Relaxed structures from a DFT study of P on Ga's site in GaAs (F-43m)

They can include metastable forms and reference structures, such as a clean host or a free molecule. Learned potentials proposed many of the starting structures, and made any amorphous part.

A periodic cell (As108Ga107P, charge +2), relaxed in HSE06:
216
Lattice="0 0 -17.0037 17.0042 0 0 0 -17.0043 0" pbc="T T T"
Ga 14.179 -14.179 -16.998
Ga 8.494 -8.494 -16.997
Ga 16.993 -16.994 -16.943
Ga 5.679 -5.679 -16.939
As 1.413 -15.561 -15.584
As 7.063 -15.61 -15.584
As 12.75 -15.585 -15.588
As 9.912 -12.76 -15.589
As 4.253 -12.749 -15.585
As 15.585 -12.75 -15.588
As 1.416 -9.924 -15.585
As 7.088 -9.923 -15.587
As 12.76 -9.912 -15.589
As 4.256 -7.113 -15.581
As 9.923 -7.088 -15.587
As 15.61 -7.063 -15.584
As 7.113 -4.256 -15.581
As 12.749 -4.253 -15.585
As 1.465 -4.206 -15.631
As 4.207 -1.465 -15.632
As 9.924 -1.416 -15.585
As 15.561 -1.413 -15.584
Ga 2.771 -16.995 -14.16
Ga 14.152 -16.989 -14.154
Ga 5.665 -14.169 -14.172
Ga 11.333 -14.168 -14.168
Ga 16.989 -14.153 -14.154
Ga 2.835 -11.337 -14.166
Ga 8.506 -11.341 -14.168
Ga 14.168 -11.333 -14.168
Ga 0.004 -8.505 -14.173
Ga 5.685 -8.522 -14.152
Ga 11.341 -8.506 -14.168
Ga 2.899 -5.679 -14.158
Ga 8.522 -5.685 -14.152
Ga 14.169 -5.665 -14.172
Ga 5.679 -2.899 -14.158
Ga 11.337 -2.835 -14.166
Ga 16.995 -2.771 -14.16
Ga 8.505 -0.004 -14.173
As 4.253 -15.61 -12.775
As 9.916 -15.589 -12.755
As 1.418 -12.75 -12.751
As 7.083 -12.758 -12.755
As 12.751 -12.752 -12.754
As 9.921 -9.921 -12.753
As 15.589 -9.916 -12.755
As 1.415 -7.063 -12.775
As 12.757 -7.083 -12.755
As 15.61 -4.254 -12.775
As 7.063 -1.415 -12.775
As 12.75 -1.418 -12.751
As 15.582 -15.582 -12.748
As 4.251 -9.923 -12.75
As 7.091 -7.091 -12.747
As 4.256 -4.256 -12.724
As 9.923 -4.251 -12.75
As 1.414 -1.414 -12.726
Ga 16.989 -16.989 -11.318
Ga 2.83 -14.18 -11.345
Ga 8.503 -14.171 -11.335
Ga 14.165 -14.165 -11.33
Ga 0 -11.333 -11.333
Ga 5.67 -11.341 -11.332
Ga 11.337 -11.337 -11.333
Ga 2.84 -8.494 -11.344
Ga 8.509 -8.509 -11.328
Ga 14.171 -8.503 -11.335
Ga 0.004 -5.665 -11.333
Ga 5.685 -5.685 -11.316
Ga 11.341 -5.67 -11.332
Ga 2.835 -2.835 -11.313
Ga 8.494 -2.84 -11.344
Ga 14.18 -2.83 -11.345
Ga 5.665 -0.004 -11.333
Ga 11.333 0 -11.333
As 1.417 -15.585 -9.916
As 7.083 -15.589 -9.922
As 12.751 -15.587 -9.918
As 4.248 -12.76 -9.926
As 9.918 -12.754 -9.92
As 15.587 -12.751 -9.918
As 1.419 -9.912 -9.926
As 7.085 -9.921 -9.917
As 12.754 -9.918 -9.92
As 4.251 -7.088 -9.915
As 9.921 -7.085 -9.917
As 15.589 -7.083 -9.922
As 1.416 -4.253 -9.914
As 7.088 -4.251 -9.915
As 12.76 -4.248 -9.926
As 4.253 -1.416 -9.914
As 9.912 -1.419 -9.926
As 15.584 -1.417 -9.916
Ga 2.834 -17.001 -8.502
Ga -0.001 -14.167 -8.499
Ga 5.669 -14.168 -8.505
Ga 11.336 -14.169 -8.502
Ga 2.836 -11.336 -8.502
Ga 8.504 -11.337 -8.501
Ga 14.169 -11.336 -8.502
Ga 0 -8.505 -8.505
Ga 5.67 -8.506 -8.497
Ga 11.337 -8.504 -8.501
Ga 2.835 -5.672 -8.501
Ga 8.506 -5.67 -8.497
Ga 14.168 -5.669 -8.505
Ga 5.672 -2.835 -8.501
Ga 11.336 -2.836 -8.502
Ga 17.001 -2.834 -8.502
Ga 8.505 0 -8.505
Ga 14.167 0.001 -8.499
As 4.25 -15.585 -7.088
As 9.92 -15.587 -7.087
As 15.588 -15.588 -7.083
As 1.419 -12.759 -7.079
As 7.084 -12.752 -7.087
As 12.753 -12.753 -7.085
As 4.248 -9.912 -7.078
As 9.918 -9.918 -7.084
As 15.587 -9.92 -7.087
As 1.418 -7.087 -7.088
As 7.083 -7.083 -7.081
As 12.751 -7.084 -7.087
As 4.253 -4.253 -7.089
As 15.585 -4.25 -7.088
As 9.912 -4.248 -7.078
As 1.415 -1.415 -7.091
As 7.087 -1.418 -7.088
As 12.759 -1.419 -7.079
Ga 5.684 -16.989 -5.686
Ga 2.839 -14.179 -5.659
Ga 8.508 -14.165 -5.674
Ga 14.17 -14.169 -5.669
Ga -0.001 -11.339 -5.671
Ga 5.669 -11.333 -5.671
Ga 11.336 -11.336 -5.669
Ga 2.83 -8.493 -5.658
Ga 8.503 -8.503 -5.667
Ga 14.165 -8.508 -5.673
Ga 5.665 -5.665 -5.669
Ga 11.333 -5.669 -5.671
Ga 16.989 -5.684 -5.686
Ga 2.834 -2.834 -5.691
Ga 8.493 -2.83 -5.658
Ga 14.179 -2.839 -5.659
Ga 0.002 -0.002 -5.672
Ga 11.339 0.001 -5.671
As 7.089 -15.582 -4.256
As 12.755 -15.588 -4.25
As 9.92 -12.751 -4.251
As 15.588 -12.755 -4.25
As 4.25 -12.75 -4.253
As 1.417 -9.922 -4.254
As 12.751 -9.92 -4.251
As 15.582 -7.089 -4.256
As 1.413 -4.254 -4.278
As 12.75 -4.25 -4.253
As 4.254 -1.413 -4.278
As 9.922 -1.417 -4.254
As 1.413 -15.607 -4.231
As 7.083 -9.916 -4.249
As 4.254 -7.063 -4.228
As 9.916 -7.083 -4.249
As 7.063 -4.254 -4.228
As 15.607 -1.413 -4.231
Ga 2.895 -16.993 -2.845
Ga 8.52 -16.989 -2.849
Ga 0.002 -14.166 -2.832
Ga 5.684 -14.152 -2.849
Ga 11.339 -14.167 -2.835
Ga 2.834 -11.336 -2.837
Ga 8.505 -11.333 -2.834
Ga 14.167 -11.339 -2.835
Ga 5.665 -8.505 -2.83
Ga 11.333 -8.505 -2.834
Ga 16.989 -8.52 -2.849
Ga 2.771 -5.677 -2.843
Ga 8.505 -5.665 -2.83
Ga 14.152 -5.684 -2.849
Ga 16.993 -2.895 -2.845
Ga 5.678 -2.771 -2.843
Ga 11.336 -2.834 -2.837
Ga 14.166 -0.002 -2.832
As 4.254 -15.56 -1.421
As 9.922 -15.584 -1.417
As 15.607 -15.607 -1.421
As 7.087 -12.75 -1.416
As 12.759 -12.759 -1.415
As 1.415 -12.748 -1.419
As 4.253 -9.924 -1.418
As 9.912 -9.912 -1.415
As 15.584 -9.922 -1.416
As 1.413 -7.112 -1.42
As 7.063 -7.063 -1.419
As 12.75 -7.087 -1.416
As 9.924 -4.253 -1.418
As 15.561 -4.254 -1.421
As 4.207 -4.206 -1.369
As 1.461 -1.461 -1.374
As 7.112 -1.413 -1.42
As 12.748 -1.415 -1.419
Ga 5.678 -16.995 -0.063
Ga 16.995 -5.677 -0.062
Ga 11.336 -17.001 0
Ga 8.493 -14.18 -0.004
Ga 2.834 -14.147 0
Ga 5.672 -11.337 0.001
Ga 11.336 -11.336 0.002
Ga 17.001 -11.336 0
Ga 2.835 -8.525 0.001
Ga 14.18 -8.493 -0.004
Ga 11.337 -5.672 0.001
P 2.833 -2.833 -0.001
Ga 8.525 -2.835 0.001
Ga 14.147 -2.834 0

A periodic cell (As108Ga107P, charge +1, net moment 1 μB), relaxed in HSE06:
216
Lattice="0 0 -17.0037 17.0042 0 0 0 -17.0043 0" pbc="T T T"
Ga 0.01 -5.68 -16.994
Ga 5.687 -5.689 -16.998
Ga 5.679 -0.012 -16.992
P 0.767 -0.767 -16.236
As 1.426 -15.618 -15.578
As 7.09 -15.585 -15.585
As 12.764 -15.551 -15.628
As 4.222 -12.782 -15.592
As 15.552 -12.763 -15.628
As 9.92 -12.75 -15.59
As 1.415 -9.92 -15.589
As 7.081 -9.927 -15.59
As 12.751 -9.918 -15.591
As 4.257 -7.093 -15.584
As 9.929 -7.079 -15.59
As 15.586 -7.089 -15.586
As 1.425 -4.263 -15.579
As 7.095 -4.255 -15.584
As 12.784 -4.221 -15.592
As 4.264 -1.425 -15.578
As 9.921 -1.414 -15.589
As 15.62 -1.426 -15.577
Ga 14.169 -16.934 -14.191
Ga 5.668 -14.174 -14.171
Ga 11.341 -14.17 -14.185
Ga 16.935 -14.169 -14.191
Ga 2.826 -11.343 -14.178
Ga 8.502 -11.337 -14.174
Ga 14.168 -11.344 -14.185
Ga 5.669 -8.512 -14.168
Ga 11.335 -8.504 -14.174
Ga 17.002 -8.508 -14.17
Ga 2.838 -5.682 -14.166
Ga 8.51 -5.671 -14.169
Ga 14.172 -5.67 -14.172
Ga 5.68 -2.841 -14.166
Ga 11.342 -2.827 -14.178
Ga 8.505 -0.001 -14.17
Ga 0 -2.879 -14.126
Ga 2.877 -0.002 -14.127
As 9.928 -15.585 -12.759
As 1.412 -12.782 -12.782
As 7.086 -12.753 -12.757
As 12.752 -12.751 -12.758
As 4.25 -9.93 -12.754
As 9.919 -9.917 -12.756
As 15.586 -9.927 -12.759
As 7.088 -7.086 -12.753
As 12.754 -7.085 -12.756
As 9.932 -4.248 -12.754
As 12.785 -1.41 -12.783
As 4.283 -15.581 -12.721
As 15.589 -15.587 -12.731
As 1.42 -7.093 -12.747
As 4.254 -4.253 -12.75
As 15.582 -4.283 -12.72
As 1.426 -1.424 -12.74
As 7.095 -1.419 -12.747
Ga 0 -11.352 -11.351
Ga 11.351 0 -11.352
Ga 2.833 -14.173 -11.336
Ga 8.503 -14.174 -11.342
Ga 14.161 -14.162 -11.332
Ga 5.668 -11.342 -11.336
Ga 11.334 -11.336 -11.341
Ga 2.836 -8.512 -11.335
Ga 8.502 -8.503 -11.337
Ga 14.172 -8.505 -11.341
Ga 0.006 -5.689 -11.317
Ga 5.669 -5.671 -11.335
Ga 11.34 -5.669 -11.336
Ga 2.838 -2.841 -11.324
Ga 8.51 -2.837 -11.335
Ga 14.172 -2.834 -11.335
Ga 0.011 -0.012 -11.325
Ga 5.686 -0.008 -11.318
As 1.419 -15.585 -9.914
As 7.095 -15.585 -9.909
As 12.754 -15.586 -9.918
As 4.247 -12.753 -9.918
As 9.917 -12.751 -9.924
As 15.588 -12.752 -9.918
As 1.414 -9.927 -9.924
As 7.084 -9.918 -9.921
As 12.752 -9.915 -9.924
As 4.251 -7.086 -9.916
As 9.92 -7.082 -9.92
As 15.587 -7.094 -9.908
As 1.42 -4.255 -9.909
As 7.088 -4.249 -9.916
As 12.755 -4.245 -9.917
As 4.257 -1.419 -9.91
As 9.93 -1.412 -9.924
As 15.587 -1.416 -9.913
Ga 14.171 -17 -8.498
Ga 5.662 -14.174 -8.501
Ga 11.33 -14.169 -8.508
Ga 16.999 -14.172 -8.499
Ga 2.831 -11.337 -8.502
Ga 8.499 -11.336 -8.505
Ga 14.168 -11.332 -8.508
Ga 0 -8.509 -8.497
Ga 5.667 -8.503 -8.502
Ga 11.335 -8.5 -8.505
Ga 2.835 -5.671 -8.494
Ga 8.502 -5.668 -8.502
Ga 14.172 -5.664 -8.5
Ga -0.001 -2.836 -8.498
Ga 5.669 -2.837 -8.494
Ga 11.336 -2.831 -8.502
Ga 2.834 -0.001 -8.499
Ga 8.506 -0.001 -8.498
As 4.245 -15.585 -7.076
As 9.922 -15.584 -7.082
As 15.586 -15.583 -7.077
As 7.08 -12.751 -7.088
As 1.414 -12.75 -7.084
As 12.748 -12.746 -7.094
As 4.248 -9.917 -7.086
As 9.916 -9.915 -7.089
As 15.586 -9.92 -7.083
As 1.414 -7.078 -7.075
As 7.084 -7.082 -7.084
As 12.752 -7.079 -7.087
As 4.25 -4.248 -7.072
As 9.919 -4.246 -7.085
As 15.587 -4.243 -7.075
As 1.415 -1.413 -7.083
As 7.08 -1.412 -7.075
As 12.752 -1.411 -7.083
Ga 11.34 -16.996 -5.664
Ga 2.819 -14.17 -5.663
Ga 8.496 -14.169 -5.674
Ga 14.157 -14.159 -5.672
Ga 5.663 -11.336 -5.67
Ga 11.331 -11.333 -5.674
Ga 16.995 -11.342 -5.665
Ga 2.83 -8.504 -5.669
Ga 8.499 -8.5 -5.67
Ga 14.167 -8.499 -5.675
Ga 0 -5.654 -5.653
Ga 5.668 -5.669 -5.664
Ga 11.335 -5.664 -5.669
Ga 2.826 -2.827 -5.662
Ga 8.503 -2.831 -5.668
Ga 14.169 -2.821 -5.662
Ga 0 -0.002 -5.661
Ga 5.652 0 -5.653
As 7.086 -15.586 -4.25
As 12.753 -15.576 -4.252
As 4.246 -12.751 -4.252
As 9.91 -12.746 -4.256
As 15.578 -12.75 -4.253
As 1.413 -9.918 -4.253
As 7.081 -9.915 -4.253
As 12.747 -9.908 -4.257
As 4.248 -7.085 -4.25
As 9.917 -7.079 -4.253
As 15.587 -7.085 -4.252
As 12.752 -4.244 -4.252
As 9.921 -1.411 -4.252
As 1.376 -15.551 -4.241
As 1.412 -4.221 -4.22
As 7.087 -4.245 -4.25
As 4.221 -1.41 -4.219
As 15.553 -1.374 -4.24
Ga 8.506 -17 -2.833
Ga 2.813 -16.933 -2.835
Ga 14.223 -16.883 -2.781
Ga 5.673 -14.162 -2.843
Ga 11.333 -14.159 -2.847
Ga 16.88 -14.226 -2.782
Ga 2.819 -11.344 -2.837
Ga 8.496 -11.332 -2.837
Ga 14.156 -11.336 -2.849
Ga 5.663 -8.505 -2.833
Ga 11.33 -8.499 -2.837
Ga 16.998 -8.508 -2.835
Ga 2.832 -5.67 -2.833
Ga 8.504 -5.664 -2.832
Ga 14.16 -5.675 -2.844
Ga 5.669 -2.834 -2.832
Ga 11.343 -2.821 -2.836
Ga 16.934 -2.814 -2.836
As 1.376 -12.762 -1.452
As 12.764 -1.374 -1.451
As 4.274 -15.587 -1.415
As 9.927 -15.583 -1.419
As 7.086 -12.752 -1.416
As 12.752 -12.75 -1.426
As 4.246 -9.927 -1.418
As 9.921 -9.92 -1.418
As 15.584 -9.925 -1.42
As 1.418 -7.089 -1.418
As 7.096 -7.094 -1.418
As 12.753 -7.085 -1.417
As 4.284 -4.283 -1.422
As 15.587 -4.273 -1.417
As 9.929 -4.243 -1.418
As 1.427 -1.426 -1.384
As 7.091 -1.416 -1.417
As 15.734 -15.731 -1.271
Ga 2.813 -14.169 -0.07
Ga 14.222 -14.226 -0.124
Ga 14.169 -2.814 -0.07
Ga 8.505 -14.172 -0.005
Ga 5.653 -11.352 0
Ga 11.339 -11.342 -0.009
Ga 17.002 -11.345 -0.002
Ga 2.834 -8.508 -0.002
Ga 8.508 -8.509 0
Ga 14.169 -8.508 -0.007
Ga 11.351 -5.654 -0.001
Ga 2.878 -2.879 0
Ga 8.506 -2.836 -0.002
Ga 11.343 -0.002 0

A periodic cell (As108Ga107P), relaxed in HSE06:
216
Lattice="0 0 -17.0037 17.0042 0 0 0 -17.0043 0" pbc="T T T"
Ga 2.836 -14.162 -17.002
Ga 8.517 -14.158 -17.002
Ga 14.18 -14.18 -17
Ga 14.158 -8.517 -17.002
P 2.867 -2.866 -16.971
Ga 14.162 -2.836 -17.002
Ga 0.017 -0.017 -16.963
As 1.42 -15.573 -15.576
As 7.105 -15.565 -15.582
As 12.749 -15.585 -15.586
As 4.253 -12.749 -15.585
As 9.923 -12.743 -15.584
As 15.585 -12.75 -15.586
As 1.415 -9.917 -15.587
As 7.08 -9.912 -15.588
As 12.743 -9.923 -15.584
As 4.239 -7.068 -15.598
As 9.912 -7.08 -15.588
As 15.565 -7.105 -15.582
As 1.314 -4.275 -15.563
As 12.748 -4.253 -15.585
As 7.068 -4.239 -15.598
As 9.917 -1.415 -15.587
As 15.572 -1.42 -15.576
As 4.276 -1.313 -15.562
Ga 8.505 -17 -14.167
Ga 14.161 -16.999 -14.163
Ga 5.671 -14.165 -14.167
Ga 11.335 -14.166 -14.168
Ga 16.999 -14.161 -14.163
Ga 2.832 -11.333 -14.168
Ga 8.499 -11.329 -14.17
Ga 14.166 -11.335 -14.168
Ga 5.66 -8.489 -14.178
Ga 11.329 -8.499 -14.17
Ga 17 -8.505 -14.167
Ga 2.811 -5.657 -14.181
Ga 8.489 -5.659 -14.178
Ga 14.165 -5.671 -14.167
Ga 5.657 -2.811 -14.181
Ga 11.333 -2.832 -14.168
Ga 2.83 -16.967 -14.139
Ga 16.967 -2.829 -14.139
As 15.585 -15.585 -12.75
As 7.086 -12.747 -12.752
As 4.249 -9.912 -12.757
As 9.916 -9.916 -12.753
As 1.413 -7.084 -12.754
As 7.079 -7.079 -12.759
As 12.747 -7.086 -12.752
As 4.239 -4.239 -12.77
As 9.912 -4.249 -12.757
As 1.414 -1.414 -12.753
As 7.084 -1.413 -12.754
As 4.256 -15.565 -12.732
As 9.921 -15.585 -12.749
As 12.753 -12.753 -12.749
As 1.417 -12.749 -12.748
As 15.585 -9.921 -12.75
As 15.566 -4.256 -12.733
As 12.749 -1.417 -12.748
Ga 5.671 -17 -11.333
Ga 11.337 -17.002 -11.331
Ga 17.002 -17.002 -11.333
Ga 2.836 -14.158 -11.321
Ga 8.502 -14.167 -11.335
Ga 14.17 -14.17 -11.33
Ga 5.668 -11.329 -11.339
Ga 11.334 -11.334 -11.336
Ga 17.002 -11.337 -11.331
Ga 2.83 -8.502 -11.335
Ga 8.498 -8.498 -11.34
Ga 14.167 -8.502 -11.335
Ga 5.659 -5.659 -11.349
Ga 11.329 -5.668 -11.339
Ga 17.001 -5.671 -11.333
Ga 2.831 -2.831 -11.336
Ga 8.503 -2.83 -11.335
Ga 14.158 -2.836 -11.321
As 1.416 -15.585 -9.917
As 7.088 -15.585 -9.917
As 12.756 -15.588 -9.913
As 9.92 -12.752 -9.918
As 15.588 -12.756 -9.913
As 4.254 -12.743 -9.915
As 1.416 -9.922 -9.916
As 7.085 -9.916 -9.922
As 12.752 -9.92 -9.918
As 4.249 -7.08 -9.926
As 9.916 -7.085 -9.922
As 15.585 -7.088 -9.917
As 1.415 -4.251 -9.921
As 12.743 -4.254 -9.915
As 7.08 -4.249 -9.926
As 4.25 -1.415 -9.921
As 9.922 -1.416 -9.916
As 15.585 -1.416 -9.917
Ga 8.507 -17.002 -8.501
Ga 0.001 -14.174 -8.495
Ga 5.67 -14.166 -8.503
Ga 11.338 -14.17 -8.5
Ga 2.834 -11.341 -8.497
Ga 8.502 -11.334 -8.504
Ga 14.17 -11.338 -8.5
Ga 5.668 -8.499 -8.509
Ga 11.334 -8.502 -8.504
Ga 17.002 -8.507 -8.501
Ga 2.832 -5.669 -8.505
Ga 8.499 -5.668 -8.509
Ga 14.166 -5.67 -8.503
Ga -0.001 -2.834 -8.503
Ga 5.669 -2.832 -8.505
Ga 11.341 -2.834 -8.497
Ga 2.834 0.001 -8.503
Ga 14.174 -0.001 -8.495
As 4.252 -15.585 -7.089
As 9.925 -15.588 -7.082
As 15.593 -15.593 -7.075
As 1.419 -12.761 -7.077
As 7.089 -12.753 -7.085
As 12.756 -12.757 -7.082
As 4.254 -9.923 -7.095
As 9.92 -9.92 -7.086
As 15.588 -9.925 -7.082
As 1.417 -7.09 -7.089
As 7.086 -7.086 -7.091
As 12.753 -7.089 -7.085
As 4.253 -4.253 -7.09
As 9.923 -4.254 -7.095
As 15.585 -4.252 -7.089
As 1.417 -1.417 -7.087
As 7.09 -1.417 -7.089
As 12.761 -1.419 -7.077
Ga 5.675 -16.999 -5.677
Ga 2.837 -14.18 -5.658
Ga 8.508 -14.17 -5.668
Ga 14.175 -14.175 -5.663
Ga 0.001 -11.343 -5.664
Ga 5.67 -11.335 -5.672
Ga 11.338 -11.338 -5.668
Ga 2.836 -8.517 -5.68
Ga 8.502 -8.502 -5.671
Ga 14.17 -8.508 -5.668
Ga 5.671 -5.671 -5.673
Ga 11.335 -5.67 -5.672
Ga 16.999 -5.675 -5.678
Ga 2.836 -2.836 -5.676
Ga 8.517 -2.836 -5.68
Ga 14.18 -2.837 -5.658
Ga 0.007 -0.007 -5.657
Ga 11.343 -0.001 -5.664
As 7.087 -15.585 -4.253
As 4.252 -12.75 -4.253
As 1.416 -9.921 -4.254
As 7.088 -9.921 -4.253
As 4.256 -7.105 -4.273
As 9.921 -7.088 -4.253
As 15.585 -7.088 -4.253
As 1.42 -4.262 -4.266
As 7.105 -4.256 -4.273
As 12.749 -4.252 -4.253
As 4.262 -1.42 -4.266
As 9.921 -1.416 -4.253
As 1.429 -15.609 -4.229
As 12.763 -15.593 -4.245
As 9.925 -12.756 -4.25
As 15.593 -12.763 -4.245
As 12.756 -9.925 -4.25
As 15.609 -1.429 -4.229
Ga 2.829 -5.699 -2.871
Ga 5.699 -2.829 -2.871
Ga 8.505 -17.002 -2.836
Ga 0.007 -14.181 -2.826
Ga 5.675 -14.161 -2.84
Ga 11.343 -14.174 -2.833
Ga 2.834 -11.335 -2.835
Ga 8.507 -11.337 -2.836
Ga 14.174 -11.343 -2.833
Ga 5.671 -8.505 -2.838
Ga 11.337 -8.507 -2.836
Ga 17.002 -8.505 -2.836
Ga 8.505 -5.671 -2.838
Ga 14.16 -5.675 -2.84
Ga 0.016 -2.875 -2.818
Ga 11.335 -2.834 -2.835
Ga 2.874 -0.017 -2.817
Ga 14.181 -0.007 -2.826
As 4.275 -4.275 -1.52
As 4.262 -15.573 -1.414
As 9.921 -15.585 -1.418
As 15.609 -15.609 -1.405
As 1.417 -12.751 -1.417
As 12.761 -12.761 -1.415
As 7.09 -12.749 -1.417
As 4.25 -9.917 -1.419
As 9.922 -9.922 -1.418
As 15.585 -9.921 -1.418
As 1.414 -7.085 -1.42
As 7.084 -7.084 -1.421
As 12.749 -7.09 -1.417
As 9.917 -4.251 -1.419
As 15.572 -4.262 -1.414
As 1.454 -1.454 -1.38
As 7.085 -1.414 -1.42
As 12.751 -1.417 -1.417
Ga 5.699 -16.967 -0.004
Ga -0.001 -11.335 0
Ga 5.669 -11.333 -0.002
Ga 11.341 -11.341 0
Ga 2.831 -8.502 -0.003
Ga 8.502 -8.502 -0.004
Ga 5.657 -5.657 -0.022
Ga 11.333 -5.669 -0.002
Ga 16.967 -5.699 -0.005
Ga 8.502 -2.831 -0.003
Ga 11.335 0.001 0
